Relaxed structures: P63/mmc C(0001) on C2/m CuAl(11-2)

21 cells of C(0001) on 2 of CuAl(11-2), with [1-870] along [111]; the film is strained by −0.7% and −1.2% in the plane and +0.2% along its normal. The learned potential PET-MAD placed the film on the substrate, for up to three pairs of terminations. DFT then relaxed up to 6 Å on each side of the interface, with the rest of the substrate held and the rest of the film rigid, and the same atoms of each slab alone.

The interface (Al50C168Cu50), relaxed in r2SCAN+rVV10:
268
Lattice="-6.2922 8.5358 0 -6.3123 -8.5358 0 0 0 38.4" pbc="T T F"
Cu -10.741 1.138 6.942
Cu -4.439 1.138 6.942
Al -4.603 -5.048 7.321
Al -11.357 -1.171 7.277
Al -5.055 -1.171 7.277
Al -8.85 -0.246 7.273
Al -2.548 -0.246 7.273
Al -4.593 3.488 7.321
Cu -9.406 -2.795 7.378
Cu -3.104 -2.795 7.378
Al -7.322 -4.212 7.728
Cu -8.658 2.247 7.653
Cu -2.356 2.247 7.653
Al -7.312 4.324 7.728
Al -6.531 -7.497 8.073
Al -6.521 1.038 8.073
Cu -7.28 -1.73 8.216
Cu -7.27 6.806 8.216
Cu -5.272 -3.147 8.688
Cu -5.262 5.389 8.688
Cu -9.486 4.082 9.323
Cu -3.184 4.082 9.323
Al -10.244 1.5 9.412
Al -3.941 1.5 9.412
Al -9.511 -1.954 9.681
Al -3.209 -1.954 9.681
Cu -8.116 0.141 9.819
Cu -1.814 0.141 9.819
Al -7.729 -5.889 9.981
Al -7.719 2.647 9.981
Cu -7.305 -3.393 10.191
Al -5.928 -1.25 10.24
Cu -7.295 5.143 10.191
Al -5.918 7.286 10.24
Al -5.186 -4.796 10.643
Al -5.176 3.74 10.643
Cu -5.982 -7.312 10.727
Cu -5.972 1.224 10.727
Cu -10.222 -0.186 11.274
Cu -3.919 -0.186 11.274
Al -8.976 -4.08 11.824
Cu -8.183 -1.561 11.795
Cu -1.881 -1.561 11.795
Al -8.966 4.455 11.824
Al -8.198 0.922 12.213
Al -1.896 0.922 12.213
Cu -6.849 -5.488 12.336
Cu -6.839 3.048 12.336
Al -6.419 -2.978 12.499
Al -6.409 5.558 12.499
Cu -5.989 -0.468 12.662
Cu -5.978 8.068 12.662
Al -10.932 1.658 12.786
Al -4.63 1.658 12.786
Cu -4.645 -4.392 13.202
Al -10.164 -1.875 13.175
Al -3.862 -1.875 13.175
Cu -4.635 4.143 13.202
Cu -8.904 2.749 13.723
Cu -2.601 2.748 13.723
Cu -6.895 -7.203 14.314
Cu -6.882 1.333 14.313
Al -7.653 -1.173 14.371
Al -1.353 -1.173 14.37
Al -6.901 -4.716 14.757
Al -6.892 3.82 14.757
Cu -5.536 -2.569 14.865
Cu -5.526 5.963 14.862
Al -11.422 -0.081 15.068
Al -5.12 -0.08 15.074
Cu -4.687 -6.097 15.164
Cu -4.679 2.437 15.164
Al -9.625 -4.009 15.31
Al -3.322 -4.006 15.312
Cu -9.64 -1.513 15.716
Cu -3.337 -1.508 15.721
Al -8.892 1.063 15.651
Al -2.594 1.062 15.657
Cu -7.583 -2.853 16.311
Cu -7.57 5.687 16.311
Cu -5.554 -4.282 16.812
Cu -5.544 4.247 16.812
Al -6.302 -6.839 16.877
Al -6.291 1.695 16.886
Al -5.497 -1.838 17.373
Cu -10.49 0.302 17.42
Cu -4.188 0.293 17.443
Al -5.473 6.693 17.366
Cu -9.724 -3.249 17.64
Cu -3.425 -3.232 17.639
Al -7.763 -4.774 17.805
Al -8.339 -1.052 17.814
Al -2.015 -1.045 17.812
Al -10.253 2.784 17.769
Al -3.94 2.777 17.758
Al -7.765 3.763 17.791
Cu -8.355 1.379 18.075
Cu -2.04 1.373 18.081
Cu -6.306 -8.485 18.682
Cu -6.33 0.045 18.683
C -6.512 -7.312 21.109
C -5.807 -6.094 21.132
C -10.702 -2.44 21.134
C -10.002 -1.219 21.141
C -12.1 0 21.068
C -10.694 0.001 21.119
C -6.498 -0.002 21.123
C -5.791 6.095 21.135
C -6.493 7.312 21.122
C -7.909 -4.88 21.163
C -6.507 -4.877 21.152
C -3.703 -4.878 21.186
C -8.601 -3.658 21.16
C -5.802 -3.661 21.165
C -4.402 -3.661 21.182
C -7.901 -2.44 21.157
C -6.5 -2.444 21.16
C -3.703 -2.442 21.202
C -2.301 -2.44 21.202
C -8.602 -1.22 21.163
C -5.795 -1.227 21.157
C -4.396 -1.222 21.206
C -1.602 -1.222 21.195
C -7.905 0 21.168
C -3.699 0 21.238
C -2.301 -0.002 21.227
C -9.999 1.219 21.161
C -8.6 1.22 21.18
C -5.795 1.222 21.17
C -4.396 1.22 21.215
C -1.603 1.217 21.18
C -10.697 2.439 21.152
C -7.896 2.44 21.188
C -6.495 2.442 21.185
C -3.7 2.439 21.213
C -2.298 2.436 21.195
C -8.594 3.659 21.198
C -5.793 3.659 21.181
C -4.393 3.661 21.18
C -7.893 4.877 21.189
C -6.492 4.877 21.168
C -3.691 4.878 21.16
C -7.261 -6.082 24.489
C -5.861 -6.082 24.485
C -7.96 -4.863 24.49
C -5.159 -4.862 24.49
C -3.759 -4.863 24.494
C -7.257 -3.645 24.488
C -5.857 -3.643 24.491
C -3.054 -3.646 24.498
C -9.357 -2.428 24.482
C -7.958 -2.426 24.486
C -5.152 -2.426 24.497
C -3.752 -2.425 24.501
C -11.454 -1.205 24.478
C -10.054 -1.206 24.48
C -7.253 -1.208 24.488
C -5.854 -1.207 24.495
C -3.051 -1.206 24.502
C -1.651 -1.205 24.495
C -12.153 0.015 24.479
C -9.353 0.014 24.482
C -7.954 0.012 24.487
C -5.15 0.011 24.5
C -3.75 0.014 24.503
C -0.949 0.014 24.487
C -11.452 1.235 24.48
C -10.052 1.234 24.484
C -7.251 1.231 24.493
C -5.851 1.23 24.498
C -3.048 1.233 24.5
C -1.648 1.233 24.492
C -9.351 2.454 24.491
C -7.951 2.451 24.495
C -5.151 2.451 24.499
C -3.751 2.452 24.499
C -7.249 3.671 24.497
C -5.849 3.671 24.495
C -3.047 3.67 24.492
C -7.947 4.891 24.497
C -5.147 4.89 24.488
C -3.747 4.889 24.486
C -7.244 6.11 24.492
C -5.844 6.111 24.485
C -6.606 -7.285 27.816
C -5.906 -6.066 27.816
C -4.504 -6.066 27.816
C -8.005 -4.847 27.816
C -6.603 -4.846 27.816
C -3.803 -4.847 27.816
C -8.703 -3.627 27.816
C -5.903 -3.627 27.816
C -4.501 -3.627 27.816
C -10.802 -2.408 27.816
C -8.002 -2.408 27.816
C -6.6 -2.408 27.816
C -3.8 -2.408 27.816
C -2.399 -2.408 27.816
C -10.101 -1.189 27.816
C -8.7 -1.188 27.816
C -5.9 -1.189 27.816
C -4.498 -1.188 27.816
C -1.698 -1.188 27.816
C -12.201 0.031 27.816
C -10.799 0.031 27.816
C -7.999 0.031 27.816
C -6.598 0.031 27.816
C -3.798 0.031 27.816
C -2.396 0.031 27.816
C -10.099 1.25 27.816
C -8.697 1.25 27.816
C -5.897 1.25 27.816
C -4.495 1.25 27.816
C -1.696 1.25 27.816
C -7.996 2.47 27.816
C -6.595 2.47 27.816
C -3.795 2.47 27.816
C -2.393 2.47 27.816
C -8.694 3.689 27.816
C -5.894 3.689 27.816
C -4.492 3.689 27.816
C -7.993 4.908 27.816
C -6.592 4.909 27.816
C -3.792 4.908 27.816
C -5.891 6.128 27.816
C -6.589 7.347 27.816
C -7.281 -6.059 31.334
C -5.88 -6.059 31.334
C -7.979 -4.839 31.334
C -5.179 -4.839 31.334
C -3.778 -4.839 31.334
C -7.279 -3.62 31.334
C -5.877 -3.62 31.334
C -3.077 -3.62 31.334
C -9.378 -2.4 31.334
C -7.976 -2.4 31.334
C -5.176 -2.4 31.334
C -3.775 -2.4 31.334
C -11.477 -1.181 31.334
C -10.075 -1.181 31.334
C -7.276 -1.181 31.334
C -5.874 -1.181 31.334
C -3.074 -1.181 31.334
C -1.673 -1.181 31.334
C -12.175 0.038 31.334
C -9.375 0.038 31.334
C -7.973 0.038 31.334
C -5.173 0.038 31.334
C -3.772 0.038 31.334
C -0.972 0.038 31.334
C -11.474 1.258 31.334
C -10.073 1.258 31.334
C -7.273 1.258 31.334
C -5.871 1.258 31.334
C -3.071 1.258 31.334
C -1.67 1.258 31.334
C -9.372 2.477 31.334
C -7.97 2.477 31.334
C -5.17 2.477 31.334
C -3.769 2.477 31.334
C -7.27 3.696 31.334
C -5.868 3.697 31.334
C -3.068 3.696 31.334
C -7.968 4.916 31.334
C -5.168 4.916 31.334
C -3.766 4.916 31.334
C -7.267 6.135 31.334
C -5.865 6.135 31.334

The strained slab of P63/mmc C(0001) alone (C168), relaxed in r2SCAN+rVV10:
168
Lattice="-6.2922 8.5358 0 -6.3123 -8.5358 0 0 0 24" pbc="T T F"
C -6.379 -7.229 7.033
C -5.676 -6.01 7.033
C -7.776 -4.789 7.032
C -6.377 -4.791 7.033
C -3.574 -4.79 7.033
C -9.875 -3.57 7.032
C -8.475 -3.57 7.035
C -5.674 -3.572 7.032
C -4.275 -3.571 7.034
C -10.576 -2.352 7.033
C -7.773 -2.35 7.032
C -6.374 -2.353 7.034
C -3.572 -2.352 7.032
C -2.174 -2.35 7.034
C -9.872 -1.133 7.033
C -8.473 -1.132 7.032
C -5.671 -1.133 7.032
C -4.272 -1.132 7.034
C -1.47 -1.131 7.032
C -11.972 0.086 7.033
C -10.572 0.087 7.034
C -7.77 0.087 7.033
C -6.371 0.086 7.034
C -3.568 0.087 7.033
C -2.169 0.088 7.033
C -9.869 1.306 7.033
C -8.47 1.307 7.032
C -5.667 1.305 7.032
C -4.268 1.307 7.033
C -1.466 1.308 7.033
C -10.569 2.527 7.033
C -7.768 2.526 7.033
C -6.368 2.524 7.034
C -3.565 2.526 7.033
C -2.166 2.528 7.033
C -8.467 3.747 7.035
C -5.665 3.743 7.033
C -4.265 3.746 7.034
C -7.764 4.967 7.032
C -6.365 4.963 7.034
C -5.662 6.183 7.032
C -6.363 7.402 7.034
C -6.963 -6.022 10.39
C -5.564 -6.022 10.39
C -7.663 -4.802 10.39
C -4.861 -4.803 10.39
C -9.762 -3.583 10.39
C -6.959 -3.583 10.39
C -5.559 -3.582 10.39
C -2.759 -3.584 10.39
C -9.06 -2.364 10.39
C -7.661 -2.364 10.39
C -4.858 -2.362 10.39
C -3.459 -2.365 10.39
C -11.159 -1.144 10.39
C -9.76 -1.144 10.39
C -6.959 -1.144 10.39
C -5.559 -1.143 10.39
C -2.756 -1.145 10.39
C -1.357 -1.144 10.39
C -11.858 0.076 10.39
C -9.056 0.074 10.39
C -7.657 0.076 10.39
C -4.855 0.075 10.39
C -3.455 0.074 10.39
C -0.653 0.075 10.39
C -11.155 1.295 10.39
C -9.756 1.294 10.39
C -6.953 1.294 10.39
C -5.553 1.296 10.39
C -2.753 1.293 10.39
C -1.353 1.295 10.39
C -9.054 2.513 10.39
C -7.654 2.513 10.39
C -4.852 2.515 10.39
C -3.453 2.513 10.39
C -9.754 3.733 10.39
C -6.953 3.733 10.39
C -5.553 3.734 10.39
C -2.751 3.732 10.39
C -7.652 4.953 10.39
C -4.849 4.953 10.39
C -6.948 6.173 10.39
C -5.549 6.173 10.39
C -6.345 -7.226 13.735
C -5.644 -6.007 13.735
C -7.743 -4.787 13.735
C -6.342 -4.787 13.735
C -3.542 -4.787 13.735
C -9.843 -3.568 13.735
C -8.441 -3.568 13.735
C -5.641 -3.568 13.735
C -4.24 -3.568 13.735
C -10.54 -2.349 13.735
C -7.741 -2.349 13.735
C -6.339 -2.349 13.735
C -3.539 -2.349 13.735
C -2.137 -2.349 13.735
C -9.84 -1.129 13.735
C -8.438 -1.129 13.735
C -5.638 -1.129 13.735
C -4.237 -1.129 13.735
C -1.437 -1.129 13.735
C -11.939 0.09 13.735
C -10.538 0.09 13.735
C -7.738 0.09 13.735
C -6.336 0.09 13.735
C -3.536 0.09 13.735
C -2.135 0.09 13.735
C -9.837 1.309 13.735
C -8.435 1.31 13.735
C -5.636 1.309 13.735
C -4.234 1.31 13.735
C -1.434 1.309 13.735
C -10.535 2.529 13.735
C -7.735 2.529 13.735
C -6.333 2.529 13.735
C -3.533 2.529 13.735
C -2.132 2.529 13.735
C -8.432 3.748 13.735
C -5.633 3.748 13.735
C -4.231 3.748 13.735
C -7.732 4.968 13.735
C -6.33 4.968 13.735
C -5.63 6.187 13.735
C -6.327 7.407 13.735
C -7.02 -5.999 17.253
C -5.618 -5.999 17.253
C -7.718 -4.78 17.253
C -4.918 -4.78 17.253
C -9.817 -3.561 17.253
C -7.017 -3.561 17.253
C -5.615 -3.561 17.253
C -2.816 -3.561 17.253
C -9.116 -2.341 17.253
C -7.715 -2.341 17.253
C -4.915 -2.341 17.253
C -3.513 -2.341 17.253
C -11.216 -1.122 17.253
C -9.814 -1.122 17.253
C -7.014 -1.122 17.253
C -5.612 -1.122 17.253
C -2.813 -1.122 17.253
C -1.411 -1.122 17.253
C -11.913 0.098 17.253
C -9.113 0.097 17.253
C -7.712 0.098 17.253
C -4.912 0.097 17.253
C -3.51 0.098 17.253
C -0.71 0.097 17.253
C -11.213 1.317 17.253
C -9.811 1.317 17.253
C -7.011 1.317 17.253
C -5.61 1.317 17.253
C -2.81 1.317 17.253
C -1.408 1.317 17.253
C -9.111 2.536 17.253
C -7.709 2.536 17.253
C -4.909 2.536 17.253
C -3.507 2.536 17.253
C -9.808 3.756 17.253
C -7.008 3.756 17.253
C -5.607 3.756 17.253
C -2.807 3.756 17.253
C -7.706 4.975 17.253
C -4.906 4.975 17.253
C -7.006 6.194 17.253
C -5.604 6.195 17.253

The interface (Al50C168Cu50), relaxed in r2SCAN+rVV10:
268
Lattice="-6.2922 8.5358 0 -6.3123 -8.5358 0 0 0 38.4" pbc="T T F"
Cu -6.455 -5.982 6.811
Cu -6.445 2.553 6.811
Cu -10.775 1.187 7.196
Cu -4.473 1.187 7.196
Al -4.392 -4.879 7.351
Al -4.382 3.657 7.351
Al -11.366 -1.217 7.498
Al -5.064 -1.217 7.498
Cu -9.436 -2.708 7.64
Cu -3.134 -2.708 7.64
Al -8.895 -0.224 7.556
Al -2.592 -0.224 7.556
Al -7.406 -4.098 7.914
Cu -8.611 2.217 7.905
Cu -2.309 2.217 7.905
Al -7.396 4.437 7.914
Al -6.513 -7.732 8.463
Cu -7.289 -1.696 8.491
Al -6.503 0.803 8.463
Cu -7.279 6.84 8.491
Cu -5.278 -3.161 8.976
Cu -5.268 5.375 8.976
Al -10.249 1.536 9.646
Al -3.946 1.536 9.646
Cu -9.499 4.062 9.557
Cu -3.197 4.062 9.557
Al -9.532 -1.975 9.973
Al -3.229 -1.975 9.973
Cu -8.156 0.136 10.121
Cu -1.854 0.136 10.121
Al -7.708 -5.876 10.216
Al -7.698 2.659 10.216
Cu -7.313 -3.4 10.434
Cu -7.303 5.136 10.434
Al -5.935 -1.263 10.524
Al -5.925 7.273 10.524
Al -5.176 -4.789 10.925
Al -5.166 3.746 10.925
Cu -5.979 -7.307 10.996
Cu -5.969 1.229 10.996
Cu -10.226 -0.176 11.539
Cu -3.924 -0.176 11.539
Al -8.976 -4.08 12.091
Cu -8.193 -1.563 12.063
Cu -1.891 -1.563 12.063
Al -8.966 4.455 12.091
Al -8.198 0.922 12.48
Al -1.896 0.922 12.48
Cu -6.849 -5.488 12.604
Cu -6.839 3.048 12.604
Al -6.419 -2.978 12.766
Al -6.409 5.558 12.766
Cu -5.989 -0.468 12.929
Cu -5.978 8.068 12.929
Al -10.932 1.658 13.053
Al -4.63 1.658 13.053
Al -10.165 -1.897 13.428
Al -3.864 -1.898 13.428
Cu -4.647 -4.401 13.471
Cu -4.637 4.135 13.472
Cu -8.906 2.754 13.988
Cu -2.603 2.754 13.988
Cu -6.891 -7.202 14.576
Al -7.655 -1.165 14.641
Al -1.355 -1.162 14.643
Cu -6.879 1.334 14.575
Al -6.897 -4.722 15.028
Al -6.888 3.815 15.028
Cu -5.547 -2.573 15.099
Cu -5.538 5.968 15.098
Al -11.409 -0.071 15.311
Al -5.106 -0.074 15.31
Cu -4.727 -6.107 15.463
Cu -4.716 2.429 15.462
Al -3.353 -4.022 15.596
Al -3.341 4.515 15.595
Al -8.884 1.086 15.894
Al -2.581 1.09 15.9
Cu -9.66 -1.529 15.957
Cu -3.359 -1.532 15.959
Cu -7.593 -2.843 16.58
Cu -7.586 5.697 16.581
Cu -5.571 -4.241 17.076
Cu -5.559 4.303 17.068
Al -6.312 -7.05 17.26
Al -6.301 1.489 17.25
Al -5.537 -1.755 17.574
Cu -4.178 0.296 17.648
Al -5.54 6.792 17.572
Cu -10.473 0.29 17.652
Cu -9.77 -3.173 17.892
Cu -3.459 -3.188 17.898
Al -8.219 -0.936 17.932
Al -1.936 -0.935 17.94
Al -7.794 -4.814 17.968
Al -10.306 2.798 18.02
Al -4.016 2.804 18.026
Al -7.771 3.724 17.974
Cu -8.403 1.416 18.317
Cu -2.112 1.421 18.327
C -6.277 -8.131 21.321
C -5.578 -6.912 21.348
C -7.676 -5.689 21.315
C -6.277 -5.692 21.339
C -8.375 -4.47 21.306
C -5.578 -4.471 21.335
C -4.178 -4.472 21.34
C -6.274 -3.251 21.309
C -3.478 -3.252 21.308
C -7.674 -3.249 21.306
C -9.779 -2.032 21.296
C -8.377 -2.03 21.301
C -5.574 -2.032 21.3
C -4.175 -2.032 21.301
C -11.874 -0.815 21.306
C -10.475 -0.813 21.321
C -7.672 -0.813 21.307
C -6.272 -0.812 21.301
C -3.472 -0.816 21.305
C -2.07 -0.813 21.298
C -8.374 0.407 21.326
C -5.57 0.406 21.298
C -4.169 0.404 21.305
C -1.364 0.405 21.303
C -7.668 1.625 21.31
C -6.268 1.626 21.292
C -3.466 1.62 21.304
C -2.065 1.626 21.296
C -8.368 2.844 21.332
C -5.566 2.844 21.282
C -4.164 2.842 21.29
C -7.67 4.064 21.295
C -6.268 4.063 21.277
C -3.464 4.063 21.292
C -8.369 5.285 21.295
C -5.564 5.282 21.274
C -4.164 5.282 21.279
C -7.665 6.502 21.288
C -6.264 6.501 21.28
C -9.774 0.404 21.354
C -10.47 1.625 21.369
C -9.768 2.845 21.362
C -6.954 -6.919 24.632
C -5.554 -6.918 24.636
C -7.654 -5.699 24.629
C -4.852 -5.699 24.637
C -6.952 -4.48 24.63
C -5.552 -4.48 24.634
C -9.05 -3.26 24.623
C -7.651 -3.261 24.625
C -4.849 -3.261 24.63
C -3.449 -3.26 24.627
C -9.749 -2.04 24.624
C -6.948 -2.042 24.625
C -5.548 -2.041 24.626
C -2.747 -2.041 24.623
C -11.849 -0.822 24.628
C -9.047 -0.821 24.629
C -7.647 -0.822 24.628
C -4.847 -0.822 24.623
C -3.447 -0.822 24.623
C -0.644 -0.822 24.625
C -11.147 0.398 24.636
C -9.747 0.398 24.636
C -6.945 0.397 24.627
C -5.545 0.399 24.622
C -2.744 0.397 24.623
C -1.344 0.398 24.626
C -9.045 1.618 24.636
C -7.645 1.616 24.628
C -4.844 1.618 24.621
C -3.444 1.617 24.621
C -9.744 2.837 24.637
C -6.943 2.836 24.622
C -5.544 2.838 24.619
C -2.741 2.836 24.622
C -9.041 4.056 24.63
C -7.641 4.056 24.624
C -4.84 4.056 24.618
C -3.44 4.056 24.621
C -6.94 5.276 24.62
C -5.54 5.275 24.618
C -7.639 6.495 24.622
C -4.837 6.494 24.622
C -6.325 -8.117 27.965
C -5.625 -6.898 27.965
C -7.724 -5.679 27.965
C -6.322 -5.678 27.965
C -8.422 -4.459 27.965
C -5.622 -4.459 27.965
C -4.22 -4.459 27.965
C -7.721 -3.24 27.965
C -6.319 -3.24 27.965
C -3.52 -3.24 27.965
C -9.82 -2.02 27.965
C -8.419 -2.02 27.965
C -5.619 -2.02 27.965
C -4.217 -2.02 27.965
C -11.92 -0.801 27.965
C -10.518 -0.801 27.965
C -7.718 -0.801 27.965
C -6.317 -0.801 27.965
C -3.517 -0.801 27.965
C -2.115 -0.801 27.965
C -9.818 0.418 27.965
C -8.416 0.419 27.965
C -5.616 0.418 27.965
C -4.214 0.419 27.965
C -1.415 0.418 27.965
C -10.515 1.638 27.965
C -7.715 1.638 27.965
C -6.314 1.638 27.965
C -3.514 1.638 27.965
C -2.112 1.638 27.965
C -9.815 2.857 27.965
C -8.413 2.857 27.965
C -5.613 2.857 27.965
C -4.212 2.857 27.965
C -7.712 4.077 27.965
C -6.311 4.077 27.965
C -3.511 4.077 27.965
C -8.41 5.296 27.965
C -5.61 5.296 27.965
C -4.209 5.296 27.965
C -7.71 6.515 27.965
C -6.308 6.516 27.965
C -7 -6.891 31.483
C -5.599 -6.89 31.483
C -7.698 -5.671 31.483
C -4.898 -5.671 31.483
C -6.998 -4.452 31.483
C -5.596 -4.451 31.483
C -9.097 -3.232 31.483
C -7.695 -3.232 31.483
C -4.895 -3.232 31.483
C -3.494 -3.232 31.483
C -9.794 -2.013 31.483
C -6.995 -2.013 31.483
C -5.593 -2.013 31.483
C -2.793 -2.013 31.483
C -11.894 -0.793 31.483
C -9.094 -0.794 31.483
C -7.692 -0.793 31.483
C -4.892 -0.794 31.483
C -3.491 -0.793 31.483
C -0.691 -0.793 31.483
C -11.193 0.426 31.483
C -9.792 0.426 31.483
C -6.992 0.426 31.483
C -5.59 0.426 31.483
C -2.79 0.426 31.483
C -1.389 0.426 31.483
C -9.091 1.645 31.483
C -7.689 1.645 31.483
C -4.889 1.645 31.483
C -3.488 1.645 31.483
C -9.789 2.865 31.483
C -6.989 2.865 31.483
C -5.587 2.865 31.483
C -2.787 2.865 31.483
C -9.088 4.084 31.483
C -7.687 4.084 31.483
C -4.887 4.084 31.483
C -3.485 4.084 31.483
C -6.986 5.303 31.483
C -5.584 5.304 31.483
C -7.684 6.523 31.483
C -4.884 6.523 31.483
